Relaxed structures from a DFT study of Ti at the coincidence interface of Mo(110) with N-terminated WC-type TaN(0001)

They can include metastable forms and reference structures, such as a clean host or a free molecule. Learned potentials proposed many of the starting structures, and made any amorphous part.

A slab (Mo89N56Ta42Ti), relaxed in r2SCAN with the first 43 atoms held:
188
Lattice="0 7.7175 0 -13.6428 0 0 0 0 34.03" pbc="T T F"
Ta -7.311 0.34 13.397
Ta -13.247 1.516 13.412
Ta -2.503 2.002 13.376
Ta -5.38 2.527 13.371
Ta -8.296 3.112 13.43
Ta -0.578 4.255 13.393
Ta -3.467 4.739 13.373
Ta -6.343 5.292 13.394
Ta -12.262 6.477 13.447
Ta -1.54 6.986 13.381
Ta -4.421 7.488 13.366
Ta -10.272 0.92 13.471
Ta -11.268 3.704 13.487
Ta -9.288 5.874 13.455
N -6.949 1.996 14.668
N -7.91 4.771 14.691
N -5.987 6.945 14.685
N -8.869 7.511 14.684
N -12.034 0.483 14.808
N -1.248 0.929 14.797
N -4.09 1.382 14.767
N -9.873 2.564 14.752
N -13.005 3.226 14.801
N -2.207 3.646 14.785
N -5.044 4.138 14.751
N -0.305 5.943 14.792
N -3.147 6.373 14.777
N -10.993 5.407 14.867
Mo -2.553 1.939 16.229
Mo -5.4 2.187 16.242
Mo -0.736 4.326 16.245
Mo -3.5 4.634 16.224
Mo -1.613 6.983 16.233
Mo -4.436 7.294 16.222
Mo -13.432 1.659 16.27
Mo -9.119 4.539 16.331
Mo -6.352 4.677 16.347
Mo -12.505 6.724 16.314
Mo -10.798 1.793 16.408
Mo -8.129 2.03 16.39
Mo -9.86 7.12 16.394
Mo -7.203 7.239 16.376
Mo -11.783 4.179 16.456
Ti -11.548 2.053 5.457
N -11.857 0.485 6.402
N -10.038 2.568 6.415
N -12.773 3.091 6.397
N -1.148 0.947 6.517
N -4.082 1.493 6.503
N -7.037 2.052 6.519
N -2.087 3.708 6.497
N -5.042 4.251 6.51
N -7.986 4.77 6.526
N -10.908 5.393 6.537
N -0.169 5.908 6.496
N -3.109 6.459 6.491
N -6.028 6.99 6.512
N -8.972 7.561 6.551
Ta -7.35 0.382 7.543
Ta -2.457 2.053 7.515
Ta -5.423 2.575 7.525
Ta -3.424 4.773 7.503
Ta -6.395 5.319 7.535
Ta -1.463 6.968 7.505
Ta -4.416 7.54 7.525
Ta -13.251 1.458 7.646
Ta -8.389 3.106 7.625
Ta -0.449 4.223 7.598
Ta -9.295 5.855 7.562
Ta -12.219 6.462 7.608
Ta -10.215 0.878 7.667
Ta -11.231 3.779 7.673
N -11.897 0.373 9.139
N -1.168 0.917 9.139
N -4.111 1.452 9.101
N -7.047 2.014 9.127
N -12.864 3.13 9.137
N -2.148 3.667 9.107
N -5.091 4.205 9.109
N -8.022 4.758 9.146
N -0.193 5.87 9.13
N -3.134 6.418 9.099
N -6.072 6.967 9.112
N -9.959 2.575 9.152
N -10.935 5.335 9.195
N -8.989 7.529 9.177
Ta -7.356 0.352 10.521
Ta -13.203 1.475 10.54
Ta -2.486 2.01 10.492
Ta -5.408 2.553 10.492
Ta -8.331 3.113 10.543
Ta -0.537 4.226 10.516
Ta -3.46 4.761 10.483
Ta -6.383 5.309 10.506
Ta -1.512 6.975 10.497
Ta -4.434 7.512 10.485
Ta -10.282 0.918 10.57
Ta -11.256 3.678 10.577
Ta -9.306 5.873 10.559
Ta -12.231 6.437 10.552
N -4.101 1.44 11.928
N -2.165 3.662 11.942
N -5.073 4.196 11.935
N -3.132 6.406 11.93
N -6.043 6.953 11.938
N -11.914 0.387 12.007
N -1.194 0.918 11.954
N -7.022 2.002 11.95
N -9.958 2.573 12.016
N -12.886 3.146 11.994
N -8 4.765 11.973
N -10.94 5.34 12.026
N -0.218 5.894 11.97
N -8.98 7.523 11.989
Mo -0.847 0.586 18.5
Mo -6.305 0.713 18.494
Mo -3.575 0.688 18.474
Mo -1.766 3.199 18.495
Mo -7.24 3.283 18.494
Mo -4.483 3.28 18.48
Mo -13.59 5.703 18.544
Mo -8.165 5.828 18.525
Mo -2.665 5.805 18.477
Mo -5.4 5.855 18.477
Mo -11.803 0.551 18.596
Mo -9.061 0.661 18.605
Mo -12.706 3.113 18.619
Mo -9.973 3.196 18.625
Mo -10.878 5.729 18.611
Mo -5.416 1.982 20.74
Mo -2.688 1.954 20.735
Mo -3.601 4.541 20.729
Mo -4.5 7.122 20.733
Mo -1.786 7.087 20.745
Mo -13.617 1.924 20.777
Mo -10.868 1.919 20.818
Mo -8.128 1.942 20.788
Mo -11.797 4.487 20.81
Mo -9.035 4.501 20.796
Mo -6.317 4.548 20.76
Mo -0.881 4.511 20.762
Mo -12.701 7.064 20.787
Mo -9.953 7.063 20.802
Mo -7.216 7.101 20.769
Mo -11.792 0.643 23.009
Mo -3.604 0.648 22.954
Mo -0.88 0.647 22.985
Mo -9.044 0.658 23.005
Mo -6.321 0.656 22.98
Mo -12.701 3.217 23.008
Mo -9.965 3.224 23.009
Mo -7.22 3.243 23.009
Mo -4.507 3.22 22.973
Mo -1.799 3.223 22.983
Mo -13.619 5.792 22.999
Mo -10.868 5.793 23.018
Mo -8.138 5.808 23.014
Mo -5.426 5.787 22.981
Mo -2.694 5.795 22.965
Mo -13.611 1.94 25.245
Mo -8.147 1.924 25.179
Mo -5.435 1.954 25.213
Mo -2.691 1.955 25.199
Mo -11.788 4.504 25.249
Mo -3.624 4.541 25.223
Mo -0.878 4.515 25.234
Mo -9.964 7.062 25.229
Mo -7.197 7.07 25.235
Mo -4.495 7.093 25.156
Mo -1.796 7.106 25.241
Mo -10.864 1.911 25.264
Mo -9.027 4.481 25.252
Mo -6.316 4.51 25.267
Mo -12.701 7.078 25.251
Mo -3.686 0.711 27.341
Mo -9.955 3.153 27.327
Mo -1.813 3.236 27.341
Mo -4.412 3.291 27.314
Mo -8.25 5.705 27.336
Mo -2.717 5.858 27.312
Mo -11.785 0.617 27.364
Mo -8.978 0.565 27.359
Mo -0.89 0.681 27.356
Mo -12.673 3.237 27.362
Mo -10.862 5.776 27.354
Mo -0.003 5.781 27.357
Mo -6.753 1.778 27.519
Mo -5.881 7.175 27.528

A slab (Mo88N56Ta42Ti), relaxed in r2SCAN with the first 43 atoms held:
187
Lattice="0 7.7175 0 -13.6428 0 0 0 0 34.03" pbc="T T F"
Ta -7.311 0.34 13.397
Ta -13.247 1.516 13.412
Ta -2.503 2.002 13.376
Ta -5.38 2.527 13.371
Ta -8.296 3.112 13.43
Ta -0.578 4.255 13.393
Ta -3.467 4.739 13.373
Ta -6.343 5.292 13.394
Ta -12.262 6.477 13.447
Ta -1.54 6.986 13.381
Ta -4.421 7.488 13.366
Ta -10.272 0.92 13.471
Ta -11.268 3.704 13.487
Ta -9.288 5.874 13.455
N -6.949 1.996 14.668
N -7.91 4.771 14.691
N -5.987 6.945 14.685
N -8.869 7.511 14.684
N -12.034 0.483 14.808
N -1.248 0.929 14.797
N -4.09 1.382 14.767
N -9.873 2.564 14.752
N -13.005 3.226 14.801
N -2.207 3.646 14.785
N -5.044 4.138 14.751
N -0.305 5.943 14.792
N -3.147 6.373 14.777
N -10.993 5.407 14.867
Mo -2.553 1.939 16.229
Mo -5.4 2.187 16.242
Mo -0.736 4.326 16.245
Mo -3.5 4.634 16.224
Mo -1.613 6.983 16.233
Mo -4.436 7.294 16.222
Mo -13.432 1.659 16.27
Mo -9.119 4.539 16.331
Mo -6.352 4.677 16.347
Mo -12.505 6.724 16.314
Mo -10.798 1.793 16.408
Mo -8.129 2.03 16.39
Mo -9.86 7.12 16.394
Mo -7.203 7.239 16.376
Mo -11.783 4.179 16.456
N -1.131 0.949 6.517
N -4.055 1.506 6.498
N -6.983 2.056 6.526
N -12.826 3.148 6.547
N -2.105 3.708 6.507
N -5.031 4.263 6.503
N -7.957 4.809 6.543
N -0.157 5.907 6.531
N -3.08 6.466 6.499
N -6.007 7.019 6.512
N -11.853 0.388 6.557
N -9.905 2.596 6.564
N -10.879 5.349 6.565
N -8.932 7.561 6.554
Ta -2.457 2.037 7.529
Ta -5.388 2.59 7.528
Ta -3.433 4.795 7.524
Ta -6.365 5.344 7.542
Ta -1.482 6.996 7.541
Ta -4.41 7.551 7.522
Ta -7.344 0.38 7.556
Ta -10.271 0.921 7.597
Ta -13.181 1.476 7.572
Ta -8.321 3.133 7.576
Ta -11.241 3.676 7.599
Ta -0.509 4.236 7.557
Ta -9.297 5.885 7.591
Ta -12.211 6.433 7.587
N -1.173 0.915 9.124
N -4.11 1.458 9.104
N -7.05 2.01 9.132
N -2.151 3.668 9.113
N -5.091 4.213 9.109
N -8.026 4.767 9.15
N -0.197 5.879 9.139
N -3.129 6.421 9.106
N -6.071 6.968 9.118
N -11.9 0.367 9.166
N -9.968 2.568 9.173
N -12.867 3.125 9.156
N -10.934 5.325 9.175
N -8.999 7.526 9.162
Ta -7.361 0.352 10.521
Ta -13.203 1.473 10.536
Ta -2.483 2.011 10.494
Ta -5.409 2.554 10.493
Ta -8.336 3.112 10.542
Ta -0.534 4.226 10.519
Ta -3.458 4.762 10.489
Ta -6.385 5.311 10.509
Ta -1.508 6.977 10.504
Ta -4.433 7.515 10.487
Ta -10.284 0.916 10.566
Ta -11.256 3.676 10.572
Ta -9.31 5.872 10.559
Ta -12.229 6.434 10.555
N -4.101 1.441 11.929
N -2.164 3.663 11.944
N -5.073 4.197 11.937
N -3.132 6.407 11.933
N -6.044 6.954 11.939
N -11.914 0.385 12.007
N -1.191 0.92 11.956
N -7.022 2.002 11.95
N -9.959 2.572 12.016
N -12.885 3.145 11.994
N -8.001 4.765 11.974
N -10.94 5.336 12.027
N -0.218 5.893 11.973
N -8.982 7.523 11.99
Mo -0.849 0.585 18.501
Mo -6.305 0.711 18.495
Mo -3.577 0.686 18.473
Mo -1.768 3.199 18.494
Mo -7.241 3.282 18.492
Mo -4.485 3.278 18.482
Mo -13.592 5.704 18.543
Mo -8.165 5.827 18.525
Mo -2.667 5.804 18.479
Mo -5.401 5.854 18.476
Mo -11.803 0.55 18.594
Mo -9.062 0.66 18.605
Mo -12.709 3.112 18.619
Mo -9.974 3.194 18.624
Mo -10.881 5.727 18.613
Mo -5.42 1.977 20.738
Mo -2.691 1.95 20.74
Mo -3.603 4.538 20.731
Mo -4.504 7.117 20.735
Mo -1.79 7.085 20.749
Mo -13.619 1.923 20.772
Mo -10.873 1.916 20.816
Mo -8.129 1.938 20.786
Mo -11.799 4.486 20.807
Mo -9.038 4.496 20.794
Mo -6.318 4.543 20.763
Mo -0.885 4.508 20.763
Mo -12.707 7.062 20.789
Mo -9.955 7.06 20.8
Mo -7.22 7.096 20.766
Mo -11.8 0.638 23.005
Mo -3.613 0.645 22.96
Mo -0.887 0.637 22.993
Mo -9.053 0.653 22.996
Mo -6.323 0.652 22.983
Mo -12.712 3.211 23.013
Mo -9.967 3.22 23.004
Mo -7.221 3.239 23.01
Mo -4.509 3.218 22.98
Mo -1.798 3.215 22.981
Mo -13.624 5.785 22.998
Mo -10.875 5.787 23.014
Mo -8.141 5.804 23.012
Mo -5.431 5.786 22.978
Mo -2.699 5.79 22.962
Mo -13.611 1.939 25.243
Mo -8.161 1.917 25.172
Mo -5.456 1.932 25.219
Mo -2.691 1.952 25.195
Mo -11.79 4.498 25.238
Mo -3.628 4.525 25.197
Mo -12.706 7.076 25.246
Mo -9.974 7.06 25.224
Mo -7.218 7.054 25.215
Mo -4.493 7.079 25.175
Mo -1.802 7.108 25.23
Mo -10.873 1.908 25.255
Mo -9.034 4.474 25.252
Mo -6.327 4.506 25.272
Mo -0.899 4.526 25.254
Mo -8.995 0.573 27.342
Mo -0.913 0.639 27.349
Mo -9.969 3.168 27.33
Mo -1.808 3.229 27.349
Mo -4.4 3.259 27.304
Mo -8.231 5.71 27.318
Mo -10.872 5.773 27.343
Mo -11.782 0.633 27.367
Mo -3.702 0.77 27.359
Mo -12.667 3.211 27.357
Mo -13.605 5.78 27.354
Ti -2.764 5.874 27.421
Mo -6.788 1.844 27.519
Mo -5.905 7.252 27.518

A slab (Mo88N56Ta42Ti), relaxed in r2SCAN with the first 43 atoms held:
187
Lattice="0 7.7175 0 -13.6428 0 0 0 0 34.03" pbc="T T F"
Ta -7.311 0.34 13.397
Ta -13.247 1.516 13.412
Ta -2.503 2.002 13.376
Ta -5.38 2.527 13.371
Ta -8.296 3.112 13.43
Ta -0.578 4.255 13.393
Ta -3.467 4.739 13.373
Ta -6.343 5.292 13.394
Ta -12.262 6.477 13.447
Ta -1.54 6.986 13.381
Ta -4.421 7.488 13.366
Ta -10.272 0.92 13.471
Ta -11.268 3.704 13.487
Ta -9.288 5.874 13.455
N -6.949 1.996 14.668
N -7.91 4.771 14.691
N -5.987 6.945 14.685
N -8.869 7.511 14.684
N -12.034 0.483 14.808
N -1.248 0.929 14.797
N -4.09 1.382 14.767
N -9.873 2.564 14.752
N -13.005 3.226 14.801
N -2.207 3.646 14.785
N -5.044 4.138 14.751
N -0.305 5.943 14.792
N -3.147 6.373 14.777
N -10.993 5.407 14.867
Mo -2.553 1.939 16.229
Mo -5.4 2.187 16.242
Mo -0.736 4.326 16.245
Mo -3.5 4.634 16.224
Mo -1.613 6.983 16.233
Mo -4.436 7.294 16.222
Mo -13.432 1.659 16.27
Mo -9.119 4.539 16.331
Mo -6.352 4.677 16.347
Mo -12.505 6.724 16.314
Mo -10.798 1.793 16.408
Mo -8.129 2.03 16.39
Mo -9.86 7.12 16.394
Mo -7.203 7.239 16.376
Mo -11.783 4.179 16.456
Ti -3.429 4.811 5.268
N -4.046 1.567 6.441
N -2.243 3.809 6.386
N -4.901 4.306 6.389
N -3.131 6.318 6.384
N -1.172 0.954 6.482
N -6.996 2.066 6.504
N -12.867 3.132 6.53
N -7.96 4.8 6.528
N -0.26 5.877 6.496
N -5.948 6.947 6.471
N -11.852 0.374 6.553
N -9.926 2.578 6.561
N -10.896 5.355 6.572
N -8.921 7.563 6.559
Ta -7.28 0.356 7.525
Ta -2.453 2.032 7.519
Ta -5.393 2.566 7.543
Ta -4.401 7.61 7.527
Ta -10.278 0.9 7.595
Ta -13.199 1.451 7.55
Ta -8.315 3.125 7.558
Ta -11.26 3.674 7.586
Ta -0.503 4.225 7.578
Ta -6.369 5.335 7.552
Ta -9.295 5.878 7.579
Ta -12.276 6.409 7.579
Ta -1.492 7.012 7.562
Ta -3.438 4.795 7.767
N -1.169 0.91 9.124
N -4.119 1.459 9.098
N -7.042 2.002 9.122
N -2.133 3.662 9.105
N -5.094 4.215 9.094
N -8.022 4.769 9.14
N -0.189 5.881 9.134
N -3.118 6.456 9.107
N -6.076 6.97 9.109
N -11.902 0.364 9.161
N -9.968 2.561 9.162
N -12.863 3.135 9.15
N -10.934 5.314 9.174
N -9.014 7.513 9.159
Ta -7.367 0.349 10.511
Ta -13.2 1.474 10.529
Ta -2.481 2.009 10.489
Ta -5.414 2.554 10.492
Ta -8.335 3.109 10.534
Ta -0.527 4.226 10.52
Ta -3.455 4.766 10.528
Ta -6.389 5.312 10.506
Ta -1.503 6.982 10.506
Ta -4.437 7.521 10.485
Ta -10.286 0.912 10.562
Ta -11.253 3.673 10.568
Ta -9.314 5.868 10.555
Ta -12.226 6.432 10.551
N -4.102 1.443 11.925
N -7.023 2.001 11.946
N -2.161 3.66 11.948
N -5.077 4.196 11.941
N -3.131 6.414 11.94
N -6.046 6.954 11.934
N -11.914 0.385 12.006
N -1.19 0.921 11.953
N -9.957 2.571 12.014
N -12.884 3.145 11.993
N -8.001 4.764 11.971
N -10.939 5.334 12.026
N -0.216 5.893 11.973
N -8.983 7.521 11.988
Mo -0.849 0.587 18.502
Mo -6.301 0.713 18.498
Mo -3.575 0.691 18.473
Mo -1.768 3.2 18.495
Mo -7.241 3.281 18.493
Mo -4.483 3.28 18.483
Mo -13.591 5.706 18.543
Mo -8.165 5.828 18.525
Mo -2.665 5.808 18.481
Mo -5.397 5.856 18.48
Mo -11.8 0.552 18.594
Mo -9.059 0.662 18.604
Mo -12.712 3.114 18.62
Mo -9.974 3.195 18.622
Mo -10.88 5.73 18.609
Mo -5.415 1.981 20.738
Mo -2.689 1.95 20.739
Mo -3.602 4.541 20.731
Mo -4.501 7.117 20.738
Mo -13.615 1.929 20.769
Mo -10.867 1.921 20.808
Mo -8.124 1.943 20.78
Mo -11.793 4.493 20.811
Mo -9.029 4.504 20.794
Mo -6.311 4.55 20.754
Mo -0.891 4.513 20.762
Mo -12.708 7.068 20.786
Mo -9.947 7.07 20.801
Mo -7.212 7.102 20.762
Mo -1.792 7.087 20.751
Mo -11.791 0.644 22.996
Mo -9.039 0.65 22.999
Mo -0.889 0.637 22.997
Mo -6.321 0.658 22.987
Mo -3.615 0.652 22.979
Mo -12.707 3.218 22.991
Mo -9.956 3.221 23.003
Mo -7.221 3.24 23.011
Mo -4.502 3.238 22.98
Mo -1.792 3.224 22.973
Mo -13.619 5.791 22.996
Mo -10.873 5.791 23.001
Mo -8.132 5.801 23.008
Mo -5.419 5.803 22.985
Mo -2.699 5.8 22.983
Mo -13.61 1.928 25.221
Mo -10.873 1.937 25.224
Mo -2.696 1.932 25.216
Mo -8.138 1.95 25.228
Mo -5.408 1.954 25.222
Mo -11.785 4.502 25.221
Mo -9.052 4.523 25.247
Mo -3.609 4.522 25.225
Mo -0.897 4.527 25.231
Mo -12.696 7.072 25.238
Mo -9.963 7.091 25.224
Mo -7.207 7.071 25.24
Mo -4.492 7.082 25.229
Mo -1.799 7.071 25.24
Mo -6.303 4.529 25.25
Mo -9.07 0.616 27.349
Mo -6.365 0.693 27.31
Mo -0.849 0.71 27.302
Mo -3.646 0.752 27.294
Mo -4.451 3.13 27.298
Mo -7.254 3.166 27.31
Mo -1.742 3.193 27.305
Mo -12.684 3.257 27.345
Mo -13.56 5.809 27.316
Mo -8.195 5.778 27.32
Mo -11.77 0.655 27.351
Mo -9.987 3.216 27.354
Mo -10.88 5.794 27.359

A slab (Mo88N56Ta42Ti), relaxed in r2SCAN with the first 43 atoms held:
187
Lattice="0 7.7175 0 -13.6428 0 0 0 0 34.03" pbc="T T F"
Ta -7.311 0.34 13.397
Ta -13.247 1.516 13.412
Ta -2.503 2.002 13.376
Ta -5.38 2.527 13.371
Ta -8.296 3.112 13.43
Ta -0.578 4.255 13.393
Ta -3.467 4.739 13.373
Ta -6.343 5.292 13.394
Ta -12.262 6.477 13.447
Ta -1.54 6.986 13.381
Ta -4.421 7.488 13.366
Ta -10.272 0.92 13.471
Ta -11.268 3.704 13.487
Ta -9.288 5.874 13.455
N -6.949 1.996 14.668
N -7.91 4.771 14.691
N -5.987 6.945 14.685
N -8.869 7.511 14.684
N -12.034 0.483 14.808
N -1.248 0.929 14.797
N -4.09 1.382 14.767
N -9.873 2.564 14.752
N -13.005 3.226 14.801
N -2.207 3.646 14.785
N -5.044 4.138 14.751
N -0.305 5.943 14.792
N -3.147 6.373 14.777
N -10.993 5.407 14.867
Mo -2.553 1.939 16.229
Mo -5.4 2.187 16.242
Mo -0.736 4.326 16.245
Mo -3.5 4.634 16.224
Mo -1.613 6.983 16.233
Mo -4.436 7.294 16.222
Mo -13.432 1.659 16.27
Mo -9.119 4.539 16.331
Mo -6.352 4.677 16.347
Mo -12.505 6.724 16.314
Mo -10.798 1.793 16.408
Mo -8.129 2.03 16.39
Mo -9.86 7.12 16.394
Mo -7.203 7.239 16.376
Mo -11.783 4.179 16.456
N -1.128 0.949 6.517
N -4.053 1.506 6.498
N -6.98 2.057 6.526
N -12.824 3.148 6.547
N -2.102 3.708 6.507
N -5.028 4.263 6.503
N -7.954 4.81 6.543
N -0.155 5.907 6.531
N -3.077 6.466 6.499
N -6.005 7.019 6.512
N -11.851 0.388 6.557
N -9.903 2.596 6.564
N -10.876 5.349 6.565
N -8.929 7.561 6.554
Ta -2.456 2.037 7.529
Ta -5.387 2.59 7.528
Ta -3.432 4.795 7.524
Ta -6.365 5.344 7.542
Ta -1.482 6.996 7.541
Ta -4.409 7.552 7.521
Ta -7.343 0.38 7.556
Ta -10.27 0.921 7.597
Ta -13.18 1.476 7.572
Ta -8.32 3.133 7.576
Ta -11.24 3.676 7.6
Ta -0.508 4.236 7.557
Ta -9.296 5.885 7.591
Ta -12.21 6.433 7.588
N -1.174 0.915 9.124
N -4.11 1.458 9.104
N -7.051 2.009 9.132
N -2.151 3.668 9.113
N -5.091 4.213 9.109
N -8.026 4.767 9.15
N -0.198 5.879 9.139
N -3.13 6.421 9.106
N -6.072 6.968 9.118
N -11.9 0.367 9.166
N -9.968 2.568 9.173
N -12.867 3.125 9.156
N -10.934 5.325 9.175
N -8.999 7.526 9.162
Ta -7.361 0.352 10.521
Ta -13.203 1.473 10.536
Ta -2.483 2.011 10.493
Ta -5.409 2.554 10.493
Ta -8.336 3.112 10.542
Ta -0.534 4.226 10.519
Ta -3.458 4.762 10.489
Ta -6.385 5.311 10.509
Ta -1.508 6.977 10.504
Ta -4.433 7.515 10.487
Ta -10.284 0.916 10.566
Ta -11.256 3.676 10.572
Ta -9.31 5.872 10.559
Ta -12.229 6.434 10.555
N -4.101 1.441 11.929
N -2.164 3.663 11.943
N -5.073 4.197 11.937
N -3.132 6.407 11.933
N -6.044 6.954 11.939
N -11.914 0.385 12.007
N -1.191 0.92 11.956
N -7.023 2.002 11.95
N -9.959 2.572 12.016
N -12.886 3.145 11.994
N -8.001 4.765 11.974
N -10.94 5.336 12.027
N -0.218 5.893 11.973
N -8.981 7.523 11.99
Mo -0.847 0.585 18.498
Mo -6.306 0.712 18.496
Mo -3.574 0.687 18.473
Mo -1.766 3.199 18.494
Mo -7.238 3.283 18.494
Mo -4.483 3.28 18.479
Mo -13.587 5.703 18.545
Mo -8.164 5.827 18.525
Mo -2.665 5.805 18.477
Mo -5.398 5.856 18.476
Mo -11.802 0.551 18.596
Mo -9.06 0.661 18.607
Mo -12.707 3.111 18.617
Mo -9.973 3.195 18.628
Mo -10.877 5.728 18.613
Mo -5.414 1.981 20.743
Mo -2.689 1.956 20.733
Mo -3.599 4.54 20.728
Mo -4.5 7.121 20.733
Mo -1.785 7.087 20.745
Mo -13.615 1.926 20.776
Mo -10.869 1.919 20.818
Mo -8.127 1.937 20.792
Mo -11.793 4.493 20.817
Mo -9.03 4.499 20.795
Mo -6.316 4.544 20.761
Mo -0.881 4.513 20.762
Mo -12.702 7.065 20.785
Mo -9.951 7.064 20.801
Mo -7.212 7.099 20.768
Mo -11.789 0.639 23.012
Mo -3.602 0.644 22.958
Mo -9.041 0.662 22.996
Mo -6.32 0.658 22.983
Mo -0.883 0.65 22.979
Mo -12.705 3.215 23.001
Mo -9.963 3.224 23.005
Mo -7.216 3.245 23.009
Mo -4.505 3.22 22.976
Mo -1.798 3.22 22.984
Mo -13.617 5.787 22.999
Mo -10.87 5.783 23.002
Mo -8.137 5.81 23.016
Mo -5.422 5.782 22.98
Mo -2.695 5.797 22.968
Mo -13.611 1.936 25.241
Mo -10.872 1.93 25.249
Mo -8.153 1.929 25.182
Mo -5.434 1.961 25.213
Mo -2.688 1.95 25.2
Mo -11.776 4.499 25.246
Mo -9.021 4.481 25.248
Mo -3.618 4.544 25.226
Mo -0.873 4.507 25.233
Mo -12.709 7.076 25.24
Ti -9.956 7.066 25.219
Mo -7.185 7.071 25.233
Mo -4.502 7.092 25.159
Mo -1.78 7.104 25.245
Mo -6.311 4.51 25.273
Mo -11.77 0.606 27.335
Mo -3.679 0.703 27.336
Mo -9.959 3.148 27.331
Mo -1.802 3.23 27.342
Mo -4.403 3.276 27.314
Mo -8.267 5.724 27.318
Mo -2.707 5.857 27.309
Mo -8.975 0.589 27.361
Mo -0.886 0.681 27.361
Mo -12.674 3.234 27.365
Mo -13.627 5.767 27.353
Mo -10.86 5.756 27.366
Mo -6.725 1.736 27.544
Mo -5.871 7.165 27.549
